Relaxed structures from a DFT study of Au on In's site in InP (F-43m)

They can include metastable forms and reference structures, such as a clean host or a free molecule. Learned potentials proposed many of the starting structures, and made any amorphous part.

A periodic cell (AuIn107P108, charge -2), relaxed in HSE06:
216
Lattice="0 0 17.7201 0 17.7203 0 -17.7203 0 0" pbc="T T T"
In -14.776 2.955 0.001
In 0.001 5.899 0.001
In -5.908 11.823 0.001
In -8.852 14.766 0.001
P -16.242 1.474 1.478
P -10.335 1.478 1.474
P -4.428 1.475 1.456
P -13.289 4.431 1.477
P -7.381 4.427 1.474
P -1.48 4.434 1.479
P -16.243 7.386 1.477
P -10.336 7.383 1.477
P -4.431 7.381 1.474
P -13.292 10.338 1.476
P -7.384 10.335 1.477
P -1.477 10.34 1.474
P -16.248 13.294 1.473
P -10.339 13.29 1.477
P -4.427 13.289 1.478
P -13.294 16.244 1.474
P -7.387 16.247 1.479
P -1.48 16.247 1.454
In -14.771 0.006 2.949
In -2.954 0.001 2.929
In -5.893 2.939 2.936
In -11.812 2.951 2.95
In 0.001 2.955 2.944
In -8.855 5.902 2.948
In -0.003 8.863 2.949
In -14.773 11.82 2.947
In -2.959 11.817 2.95
In -11.816 14.77 2.949
In -5.908 14.766 2.944
In -0.016 14.783 2.934
In -14.768 5.906 2.952
In -2.95 5.904 2.951
In -11.814 8.861 2.951
In -5.905 8.859 2.95
In -8.859 11.815 2.952
In -8.858 17.717 2.951
P -13.289 1.478 4.431
P -7.381 1.477 4.428
P -1.478 1.476 4.425
P -16.243 4.431 4.432
P -10.336 4.43 4.429
P -4.431 4.428 4.428
P -13.29 7.384 4.43
P -7.383 7.382 4.429
P -1.476 7.386 4.432
P -16.244 10.338 4.429
P -10.337 10.337 4.43
P -4.431 10.335 4.431
P -13.292 13.291 4.429
P -7.384 13.29 4.432
P -1.477 13.293 4.426
P -16.247 16.244 4.426
P -10.339 16.243 4.432
P -4.429 16.245 4.425
In -11.814 0.001 5.907
In -5.902 0 5.907
In -0.005 0 5.906
In -2.953 2.949 5.907
In -14.77 2.951 5.908
In -8.856 2.951 5.906
In -11.813 5.905 5.907
In -5.904 5.903 5.906
In -0.003 5.904 5.908
In -14.769 8.861 5.906
In -8.858 8.86 5.907
In -2.954 8.86 5.907
In -11.814 11.816 5.906
In -5.905 11.817 5.908
In -0.003 11.818 5.904
In -14.771 14.77 5.904
In -8.857 14.77 5.908
In -2.954 14.772 5.906
P -16.246 1.478 7.385
P -10.338 1.477 7.382
P -4.428 1.475 7.389
P -13.291 4.43 7.385
P -7.383 4.43 7.383
P -1.476 4.428 7.386
P -16.244 7.383 7.384
P -10.337 7.383 7.383
P -4.43 7.385 7.382
P -13.29 10.337 7.383
P -7.383 10.338 7.385
P -1.476 10.335 7.381
P -16.243 13.29 7.381
P -10.336 13.29 7.384
P -4.431 13.293 7.385
P -13.288 16.243 7.381
P -7.381 16.243 7.386
P -1.478 16.245 7.388
In -8.857 0.004 8.864
In -2.953 0 8.885
In -0.014 2.939 8.878
In -11.815 2.951 8.864
In -5.907 2.953 8.87
In -14.772 5.902 8.865
In -8.858 5.905 8.862
In -2.958 5.903 8.864
In -11.814 8.86 8.862
In -5.904 8.861 8.864
In -0.003 8.859 8.863
In -14.768 11.815 8.861
In -8.855 11.819 8.865
In -2.95 11.816 8.862
In -11.812 14.77 8.863
In -5.893 14.781 8.878
In 0.001 14.766 8.868
In -14.77 17.717 8.862
P -13.293 1.477 10.339
P -7.384 1.472 10.336
P -16.246 4.427 10.34
P -10.337 4.43 10.337
P -4.425 4.431 10.336
P -13.291 7.382 10.337
P -7.383 7.384 10.337
P -1.476 7.381 10.339
P -16.243 10.335 10.336
P -10.336 10.338 10.337
P -4.431 10.339 10.339
P -13.289 13.29 10.336
P -7.381 13.293 10.34
P -1.48 13.287 10.333
P -16.241 16.247 10.333
P -10.334 16.243 10.339
P -1.478 1.474 10.357
P -4.427 16.245 10.357
In -11.813 0 11.818
In -14.784 2.939 11.828
In -8.85 2.953 11.813
In -11.815 5.903 11.816
In -5.907 5.897 11.813
In -0.014 5.889 11.828
In -14.77 8.859 11.815
In -8.856 8.861 11.816
In -2.953 8.86 11.818
In -11.812 11.817 11.815
In -5.893 11.831 11.828
In 0.001 11.823 11.812
In -14.776 14.766 11.812
In -8.843 14.781 11.828
In -5.863 0.049 11.857
In -3.003 2.91 11.857
In -2.902 14.808 11.855
In -0.041 17.669 11.855
P -4.371 1.418 13.349
P -16.265 1.475 13.292
P -10.332 1.475 13.292
P -13.292 4.428 13.289
P -7.384 4.431 13.295
P -1.478 4.409 13.293
P -16.246 7.381 13.289
P -10.338 7.385 13.29
P -4.429 7.378 13.292
P -13.289 10.336 13.289
P -7.381 10.339 13.289
P -1.478 10.342 13.291
P -16.242 13.289 13.293
P -10.335 13.293 13.289
P -4.428 13.311 13.292
P -13.295 16.245 13.291
P -7.363 16.245 13.293
P -1.536 16.303 13.346
In -5.863 2.91 14.717
In -0.044 14.811 14.714
In -14.792 0.001 14.766
In -8.835 0 14.767
Au -2.955 0.002 14.765
In -11.813 2.949 14.767
In -0.041 2.912 14.818
In -14.77 5.904 14.77
In -8.857 5.903 14.762
In -2.953 5.882 14.767
In -11.814 8.86 14.766
In -5.902 8.86 14.767
In -0.005 8.861 14.766
In -14.771 11.817 14.761
In -8.858 11.816 14.77
In -2.954 11.838 14.766
In -11.814 14.772 14.766
In -5.865 14.808 14.818
P -1.536 1.421 16.184
P -13.295 1.476 16.242
P -7.363 1.474 16.242
P -16.241 4.433 16.24
P -10.334 4.428 16.244
P -4.427 4.409 16.242
P -13.288 7.386 16.244
P -7.381 7.381 16.244
P -1.478 7.379 16.242
P -16.247 10.34 16.243
P -10.339 10.335 16.244
P -4.429 10.342 16.242
P -13.294 13.293 16.243
P -7.387 13.288 16.24
P -1.48 13.313 16.24
P -16.266 16.247 16.24
P -10.332 16.245 16.242
P -4.374 16.303 16.184
In -11.814 0 17.715
In -0.044 0.052 17.676
In -8.842 2.939 17.706
In -2.902 2.912 17.679
In -11.812 5.904 17.717
In -5.892 5.889 17.706
In -14.771 8.863 17.717
In -8.857 8.859 17.717
In -2.954 8.861 17.715
In -11.816 11.818 17.717
In -0.016 11.833 17.704
In -14.786 14.783 17.704
In -3.006 14.811 17.676
In -5.865 17.669 17.679

A periodic cell (AuIn107P108, charge -1, net moment 1 μB), relaxed in HSE06:
216
Lattice="0 0 17.7201 0 17.7203 0 -17.7203 0 0" pbc="T T T"
In -14.777 2.951 0.001
In -2.927 2.957 0
In 0.001 5.903 0.003
In -14.762 8.859 -0.001
In -2.953 8.859 -0.001
P -7.348 16.26 1.445
P -16.243 1.475 1.483
P -10.333 1.477 1.47
P -4.422 1.49 1.482
P -13.29 4.429 1.475
P -7.383 4.431 1.476
P -1.473 4.446 1.494
P -16.239 7.384 1.477
P -10.336 7.386 1.473
P -4.432 7.384 1.476
P -13.284 10.341 1.473
P -7.38 10.346 1.469
P -1.474 10.334 1.478
P -16.242 13.29 1.477
P -10.325 13.3 1.466
P -4.419 13.302 1.465
P -13.293 16.244 1.471
P -1.467 16.243 1.484
In -8.842 0.001 2.934
In -2.951 0.001 2.948
In -11.812 2.95 2.949
In -8.86 5.907 2.949
In -5.906 8.865 2.948
In -8.857 11.819 2.947
In -2.951 11.821 2.946
In -11.809 14.772 2.944
In -5.899 14.775 2.941
In -14.767 0.002 2.952
In -17.718 2.955 2.953
In -5.906 2.952 2.953
In -14.766 5.904 2.954
In -2.954 5.913 2.96
In -11.812 8.861 2.951
In 0.002 8.858 2.955
In -14.764 11.816 2.951
In 0.001 14.769 2.955
P -13.289 1.476 4.431
P -7.385 1.477 4.431
P -1.475 1.478 4.432
P -16.241 4.43 4.436
P -10.339 4.431 4.428
P -4.432 4.432 4.433
P -13.289 7.384 4.43
P -7.384 7.387 4.426
P -1.474 7.386 4.437
P -16.239 10.337 4.43
P -10.334 10.341 4.426
P -4.429 10.342 4.425
P -13.284 13.293 4.426
P -7.38 13.297 4.421
P -1.474 13.289 4.433
P -16.239 16.243 4.434
P -10.329 16.249 4.418
P -4.429 16.245 4.431
In -11.812 -0.001 5.904
In -5.906 0.001 5.909
In -0.002 -0.001 5.909
In -14.769 2.949 5.912
In -8.865 2.952 5.907
In -2.955 2.951 5.91
In -11.816 5.905 5.908
In -5.91 5.908 5.906
In -0.002 5.902 5.913
In -14.767 8.858 5.909
In -8.86 8.862 5.905
In -2.955 8.863 5.904
In -11.812 11.816 5.905
In -5.906 11.819 5.902
In 0.002 11.812 5.908
In -14.762 14.768 5.908
In -8.858 14.771 5.901
In -2.953 14.768 5.908
P -16.248 1.475 7.391
P -10.344 1.477 7.385
P -4.432 1.477 7.387
P -13.293 4.428 7.387
P -7.389 4.433 7.38
P -1.477 4.425 7.39
P -16.243 7.38 7.387
P -10.339 7.385 7.382
P -4.432 7.386 7.381
P -13.289 10.337 7.382
P -7.384 10.341 7.379
P -1.474 10.33 7.381
P -16.239 13.289 7.382
P -10.336 13.294 7.381
P -4.432 13.29 7.383
P -13.291 16.246 7.389
P -7.386 16.244 7.383
P -1.477 16.243 7.386
In -8.861 0.003 8.861
In -11.823 2.948 8.869
In -0.015 2.938 8.879
In -5.913 2.956 8.862
In -14.774 5.899 8.868
In -8.865 5.905 8.862
In -2.959 5.905 8.862
In -11.816 8.859 8.862
In -5.91 8.861 8.859
In -0.002 8.854 8.865
In -14.766 11.812 8.863
In -8.859 11.818 8.86
In -2.954 11.806 8.853
In -11.811 14.769 8.864
In -5.902 14.775 8.866
In 0.001 14.763 8.863
In -14.782 17.714 8.876
In -2.958 17.716 8.872
P -13.302 1.474 10.349
P -7.388 1.477 10.33
P -16.252 4.422 10.344
P -10.343 4.428 10.339
P -4.435 4.434 10.333
P -13.293 7.379 10.338
P -7.389 7.387 10.334
P -1.477 7.377 10.342
P -16.241 10.331 10.337
P -10.339 10.339 10.336
P -4.432 10.334 10.335
P -13.29 13.292 10.338
P -7.383 13.291 10.336
P -1.473 13.272 10.32
P -10.335 16.244 10.341
P -4.432 16.241 10.344
P -1.493 1.471 10.357
P -16.266 16.246 10.356
In -11.815 -0.001 11.821
In -5.868 0.048 11.831
In -14.798 2.933 11.834
In -3.005 2.924 11.842
In -8.855 2.955 11.812
In -11.823 5.898 11.819
In -5.913 5.905 11.81
In -0.015 5.888 11.829
In -14.769 8.854 11.818
In -8.865 8.86 11.815
In -2.955 8.857 11.816
In -17.717 11.813 11.811
In -11.812 11.817 11.816
In -5.905 11.815 11.815
In -14.777 14.766 11.816
In -8.845 14.778 11.822
In -2.926 14.768 11.809
In -0.075 17.677 11.868
P -4.388 1.425 13.341
P -16.286 1.461 13.306
P -10.332 1.475 13.291
P -13.302 4.418 13.293
P -7.388 4.436 13.29
P -1.493 4.409 13.296
P -16.248 7.375 13.292
P -10.344 7.382 13.29
P -4.432 7.38 13.29
P -13.289 10.335 13.29
P -7.385 10.336 13.289
P -1.475 10.335 13.289
P -16.242 13.284 13.292
P -10.333 13.297 13.29
P -4.421 13.286 13.277
P -13.299 16.245 13.294
P -7.36 16.257 13.282
P -1.572 16.233 13.351
Au -2.903 0.029 14.737
In -5.869 2.935 14.719
In -0.033 14.782 14.733
In -8.838 0.002 14.765
In -11.815 2.946 14.768
In -0.076 2.897 14.809
In -14.782 5.89 14.773
In -8.861 5.905 14.763
In -2.958 5.894 14.771
In -11.812 8.862 14.767
In -5.906 8.858 14.766
In -0.002 8.858 14.768
In -14.767 11.815 14.765
In -8.841 11.834 14.766
In -2.951 11.82 14.766
In -11.814 14.773 14.766
In -5.836 14.82 14.757
In -14.792 17.715 14.772
P -13.299 1.473 16.242
P -7.361 1.485 16.231
P -16.267 4.409 16.241
P -10.335 4.425 16.242
P -4.433 4.422 16.246
P -13.292 7.377 16.24
P -7.386 7.384 16.243
P -1.477 7.38 16.244
P -16.24 10.333 16.244
P -10.329 10.348 16.238
P -4.429 10.336 16.241
P -13.293 13.295 16.243
P -7.347 13.323 16.226
P -1.467 13.284 16.243
P -16.272 16.243 16.244
P -10.331 16.249 16.238
P -4.307 16.309 16.18
P -1.573 1.415 16.255
In -11.814 0 17.714
In -5.837 0.01 17.668
In -0.033 0.032 17.705
In -8.845 2.945 17.709
In -11.811 5.903 17.717
In -5.902 5.9 17.712
In -8.858 8.865 17.716
In -11.809 11.823 17.715
In -5.899 11.826 17.712
In 0.001 11.813 17.718
In -14.783 14.778 17.709
In -8.84 14.778 17.709
In -2.939 14.79 17.697

A periodic cell (AuIn107P108, net moment 2 μB), relaxed in HSE06:
216
Lattice="0 0 17.7201 0 17.7203 0 -17.7203 0 0" pbc="T T T"
In -5.901 0.002 -0.002
In -8.858 2.951 0
In -11.827 5.891 -0.001
In -0.002 5.9 -0.001
In -14.768 8.858 0.002
In -8.863 8.863 0
In -2.95 8.858 0
In -17.713 11.815 0.007
In -11.815 11.815 0.005
In -5.891 11.827 -0.001
In -14.771 14.772 0.014
In -8.858 14.767 0.002
In -11.814 17.713 0.007
P -16.29 1.361 1.428
P -1.363 16.292 1.427
P -10.335 1.474 1.477
P -4.417 1.48 1.464
P -13.315 4.402 1.471
P -7.38 4.428 1.475
P -1.48 4.416 1.463
P -16.245 7.379 1.475
P -10.342 7.374 1.474
P -4.427 7.38 1.475
P -13.287 10.331 1.479
P -7.374 10.342 1.474
P -1.474 10.336 1.477
P -16.232 13.279 1.487
P -10.331 13.286 1.479
P -4.403 13.315 1.471
P -13.278 16.232 1.488
P -7.38 16.245 1.475
In -2.91 0.005 2.909
In -5.898 2.948 2.946
In -0.004 2.909 2.909
In -14.771 5.897 2.949
In -2.948 5.897 2.946
In -17.706 14.775 2.944
In -5.897 14.771 2.949
In -14.773 17.706 2.946
In -11.819 2.946 2.951
In -8.859 5.902 2.951
In -17.718 8.858 2.953
In -11.812 8.853 2.954
In -5.902 8.859 2.951
In -14.759 11.804 2.961
In -8.853 11.812 2.954
In -2.946 11.819 2.951
In -11.804 14.759 2.961
In -8.858 17.718 2.953
P -13.294 1.469 4.425
P -7.378 1.476 4.426
P -1.47 1.47 4.428
P -16.25 4.402 4.404
P -10.34 4.426 4.426
P -4.427 4.427 4.427
P -13.293 7.375 4.427
P -7.383 7.383 4.426
P -1.475 7.378 4.426
P -16.241 10.331 4.434
P -10.334 10.334 4.429
P -4.425 10.34 4.426
P -13.284 13.284 4.436
P -7.375 13.293 4.428
P -1.469 13.295 4.425
P -16.233 16.233 4.441
P -10.331 16.241 4.434
P -4.402 16.25 4.404
In -5.891 0.001 5.893
In -14.77 2.946 5.901
In -8.86 2.95 5.903
In -2.95 2.951 5.902
In -11.815 5.902 5.906
In -5.906 5.906 5.902
In -0.001 5.891 5.892
In -14.767 8.853 5.909
In -8.858 8.858 5.906
In -2.95 8.86 5.903
In -17.715 11.816 5.904
In -11.809 11.809 5.911
In -5.902 11.814 5.906
In -14.76 14.76 5.915
In -8.853 14.766 5.909
In -2.946 14.77 5.9
In -17.714 17.714 5.905
In -11.816 17.715 5.904
P -16.243 1.474 7.384
P -10.34 1.475 7.38
P -4.426 1.475 7.381
P -13.295 4.425 7.38
P -7.386 4.43 7.378
P -1.475 4.426 7.381
P -16.247 7.373 7.378
P -10.339 7.382 7.382
P -4.43 7.386 7.378
P -13.291 10.334 7.386
P -7.382 10.338 7.382
P -1.475 10.34 7.38
P -16.241 13.287 7.389
P -10.334 13.291 7.386
P -4.425 13.295 7.38
P -13.287 16.242 7.389
P -7.373 16.247 7.379
P -1.474 16.243 7.384
In -8.863 0 8.857
In -2.95 0 8.862
In -11.818 2.95 8.86
In -5.909 2.953 8.854
In 0 2.95 8.862
In -14.77 5.901 8.861
In -8.862 5.906 8.858
In -2.953 5.909 8.854
In -11.814 8.858 8.862
In -5.906 8.862 8.858
In 0 8.863 8.857
In -14.766 11.812 8.867
In -8.858 11.814 8.862
In -2.949 11.818 8.86
In -17.718 14.768 8.862
In -11.812 14.766 8.867
In -5.901 14.77 8.861
In -14.768 17.718 8.862
P -13.295 1.475 10.343
P -7.389 1.478 10.331
P -1.478 1.478 10.34
P -16.245 4.427 10.341
P -10.342 4.43 10.334
P -4.435 4.435 10.328
P -13.294 7.382 10.337
P -7.386 7.386 10.334
P -1.478 7.388 10.332
P -16.247 10.342 10.346
P -10.338 10.338 10.338
P -4.43 10.342 10.334
P -13.293 13.293 10.345
P -7.382 13.294 10.337
P -1.475 13.295 10.343
P -16.245 16.245 10.341
P -10.342 16.246 10.346
P -4.427 16.245 10.34
In -11.828 0.001 11.829
In -5.911 0.003 11.809
In -0.002 0.001 11.821
In -14.775 2.948 11.824
In -8.866 2.953 11.811
In -2.96 2.96 11.808
In -11.818 5.905 11.814
In -5.91 5.91 11.81
In -0.003 5.911 11.809
In -14.77 8.859 11.818
In -8.862 8.862 11.814
In -2.953 8.866 11.811
In -11.814 11.814 11.818
In -5.905 11.818 11.814
In 0 11.828 11.829
In -14.771 14.771 11.823
In -8.859 14.769 11.818
In -2.948 14.775 11.824
P -16.257 1.478 13.306
P -10.339 1.475 13.293
P -4.443 1.486 13.278
P -13.293 4.427 13.293
P -7.392 4.435 13.285
P -1.486 4.442 13.278
P -16.245 7.38 13.293
P -10.342 7.386 13.29
P -4.435 7.392 13.285
P -13.294 10.34 13.294
P -7.385 10.342 13.29
P -1.475 10.339 13.293
P -16.249 13.316 13.318
P -10.34 13.294 13.294
P -4.427 13.293 13.293
P -13.315 16.249 13.318
P -7.38 16.245 13.292
P -1.479 16.257 13.306
In -14.809 0.003 14.811
In -8.858 0 14.769
In -2.951 0.04 14.771
In -0.041 2.949 14.772
In -11.818 2.951 14.769
In -5.912 2.96 14.76
In -14.774 5.897 14.772
In -8.866 5.909 14.767
In -2.96 5.912 14.76
In -11.818 8.86 14.77
In -5.909 8.866 14.767
In 0 8.858 14.77
In -14.769 11.819 14.774
In -8.86 11.817 14.77
In -2.95 11.818 14.769
In -11.819 14.769 14.773
In -5.897 14.774 14.772
In -0.003 14.81 14.812
P -13.291 1.47 16.25
P -7.381 1.478 16.242
P -16.257 4.415 16.241
P -10.339 4.427 16.245
P -4.444 4.444 16.233
P -13.295 7.378 16.244
P -7.389 7.389 16.242
P -1.478 7.381 16.242
P -16.243 10.335 16.246
P -10.34 10.339 16.245
P -4.426 10.339 16.245
P -7.378 13.294 16.244
P -1.47 13.292 16.25
P -10.335 16.243 16.245
P -4.417 16.257 16.241
P -1.461 1.459 16.265
P -13.293 13.293 16.25
P -16.288 16.289 16.361
Au -0.057 0.059 17.657
In -14.809 2.91 17.715
In -2.952 2.952 17.68
In -5.912 5.912 17.717
In -2.91 14.81 17.715

A periodic cell (AuIn107P108, charge +1, net moment 3 μB), relaxed in HSE06:
216
Lattice="0 0 17.7201 0 17.7203 0 -17.7203 0 0" pbc="T T T"
In -11.809 0 0
In -5.913 0 0
In -2.936 2.936 0.021
In -8.86 2.953 0
In -5.897 5.897 0.003
In 0 5.914 0
In -14.767 8.862 0
In -2.953 8.86 0
In -11.821 11.821 0.002
In 0 11.809 0
In -14.785 14.785 0.008
In -8.861 14.767 0
Au -17.709 17.706 0.014
P -16.301 1.432 1.418
P -1.432 16.301 1.42
P -10.337 1.477 1.477
P -4.434 1.474 1.477
P -13.302 4.418 1.477
P -7.383 4.429 1.476
P -1.474 4.434 1.477
P -16.244 7.385 1.477
P -10.341 7.38 1.476
P -4.429 7.383 1.476
P -13.293 10.339 1.476
P -7.38 10.341 1.476
P -1.477 10.337 1.476
P -16.247 13.293 1.473
P -10.339 13.293 1.476
P -4.419 13.302 1.478
P -13.292 16.247 1.473
P -7.385 16.244 1.477
In -2.944 0.013 2.942
In -0.014 2.943 2.942
In -17.712 14.785 2.936
In -14.785 17.712 2.935
In -8.861 0 2.953
In -11.814 2.951 2.951
In -5.911 2.958 2.957
In -14.769 5.908 2.951
In -8.861 5.907 2.952
In -2.958 5.911 2.957
In -11.815 8.861 2.952
In -5.907 8.861 2.952
In 0 8.861 2.953
In -14.766 11.815 2.955
In -8.862 11.815 2.952
In -2.951 11.814 2.951
In -11.814 14.766 2.955
In -5.908 14.769 2.951
P -13.306 1.477 4.415
P -7.384 1.475 4.429
P -1.476 1.475 4.431
P -16.243 4.418 4.417
P -10.339 4.429 4.429
P -4.43 4.43 4.43
P -13.292 7.383 4.428
P -7.384 7.384 4.429
P -1.475 7.384 4.429
P -16.245 10.339 4.427
P -10.337 10.337 4.429
P -4.429 10.339 4.429
P -13.291 13.291 4.429
P -7.383 13.292 4.429
P -1.477 13.305 4.415
P -16.247 16.247 4.428
P -10.339 16.245 4.427
P -4.419 16.243 4.418
In -5.901 0.005 5.901
In 0 0 5.911
In -14.769 2.951 5.906
In -8.861 2.953 5.907
In -2.957 2.957 5.909
In -11.814 5.907 5.906
In -5.908 5.908 5.909
In -0.005 5.901 5.901
In -14.769 8.862 5.905
In -8.861 8.861 5.906
In -2.953 8.861 5.907
In -17.718 11.821 5.899
In -11.814 11.814 5.907
In -5.907 11.814 5.906
In -14.766 14.766 5.906
In -8.862 14.768 5.906
In -2.951 14.769 5.906
In -11.821 17.718 5.899
P -16.244 1.477 7.384
P -10.341 1.474 7.379
P -4.429 1.476 7.383
P -13.292 4.429 7.381
P -7.383 4.428 7.384
P -1.476 4.429 7.383
P -16.245 7.38 7.379
P -10.337 7.383 7.383
P -4.428 7.383 7.385
P -13.292 10.337 7.383
P -7.383 10.337 7.383
P -1.474 10.341 7.379
P -16.245 13.293 7.381
P -10.337 13.291 7.383
P -4.429 13.291 7.382
P -13.293 16.245 7.381
P -7.38 16.245 7.379
P -1.477 16.244 7.384
In -14.767 0 8.859
In -8.859 0.002 8.861
In -2.953 0 8.86
In -11.813 2.953 8.859
In -5.906 2.953 8.862
In 0 2.953 8.86
In -14.768 5.907 8.859
In -8.86 5.907 8.86
In -2.953 5.906 8.862
In -11.814 8.861 8.859
In -5.907 8.86 8.86
In -0.002 8.859 8.861
In -14.769 11.815 8.859
In -8.861 11.814 8.859
In -2.953 11.813 8.859
In -11.815 14.769 8.859
In -5.907 14.768 8.86
In 0 14.767 8.859
P -13.291 1.475 10.336
P -7.377 1.474 10.343
P -1.476 1.477 10.336
P -16.244 4.429 10.337
P -10.336 4.428 10.337
P -4.427 4.427 10.341
P -13.291 7.384 10.336
P -7.382 7.382 10.338
P -1.473 7.377 10.343
P -16.245 10.341 10.34
P -10.337 10.337 10.337
P -4.428 10.336 10.337
P -13.292 13.292 10.337
P -7.384 13.291 10.336
P -1.475 13.291 10.337
P -16.244 16.244 10.335
P -10.341 16.245 10.34
P -4.429 16.245 10.337
In -11.819 0.005 11.819
In 0 0 11.806
In -2.949 2.949 11.817
In -14.763 2.958 11.809
In -8.858 2.953 11.814
In -17.717 5.897 11.823
In -11.811 5.909 11.812
In -5.905 5.906 11.815
In -14.768 8.861 11.813
In -8.86 8.86 11.813
In -2.953 8.858 11.814
In -11.814 11.814 11.813
In -5.908 11.811 11.812
In -0.005 11.819 11.819
In -14.769 14.769 11.812
In -8.861 14.768 11.813
In -2.958 14.763 11.81
In -5.897 17.718 11.823
P -16.243 1.474 13.286
P -10.337 1.476 13.291
P -4.41 1.473 13.31
P -13.29 4.43 13.29
P -7.379 4.427 13.293
P -1.473 4.411 13.309
P -16.244 7.383 13.291
P -10.336 7.383 13.292
P -4.427 7.379 13.293
P -13.292 10.339 13.292
P -7.383 10.336 13.292
P -1.476 10.337 13.291
P -16.243 13.303 13.302
P -10.339 13.292 13.291
P -4.43 13.29 13.29
P -13.302 16.243 13.301
P -7.383 16.244 13.291
P -1.474 16.243 13.286
In -14.778 0.014 14.777
In -8.86 0 14.767
In -17.699 2.937 14.783
In -5.903 2.949 14.771
In -11.811 2.957 14.763
In -14.763 5.911 14.762
In -8.858 5.906 14.767
In -2.949 5.904 14.771
In -11.813 8.861 14.767
In -5.906 8.858 14.767
In 0 8.86 14.767
In -14.769 11.814 14.769
In -8.861 11.813 14.767
In -2.957 11.811 14.763
In -11.814 14.769 14.769
In -5.91 14.763 14.762
In -0.014 14.779 14.777
In -2.936 17.699 14.784
P -13.288 1.475 16.245
P -7.384 1.477 16.243
P -16.243 4.434 16.246
P -10.337 4.429 16.244
P -4.411 4.411 16.247
P -13.291 7.384 16.245
P -7.377 7.377 16.246
P -1.476 7.385 16.243
P -16.244 10.337 16.243
P -10.341 10.341 16.246
P -4.429 10.337 16.244
P -13.305 13.306 16.243
P -7.384 13.291 16.245
P -1.475 13.289 16.245
P -10.336 16.244 16.243
P -4.433 16.243 16.246
P -1.411 1.412 16.308
P -16.301 16.302 16.288
In -14.778 2.943 17.706
In -11.819 5.901 17.715
In -8.859 8.859 17.718
In -5.901 11.819 17.715
In -2.943 14.778 17.707
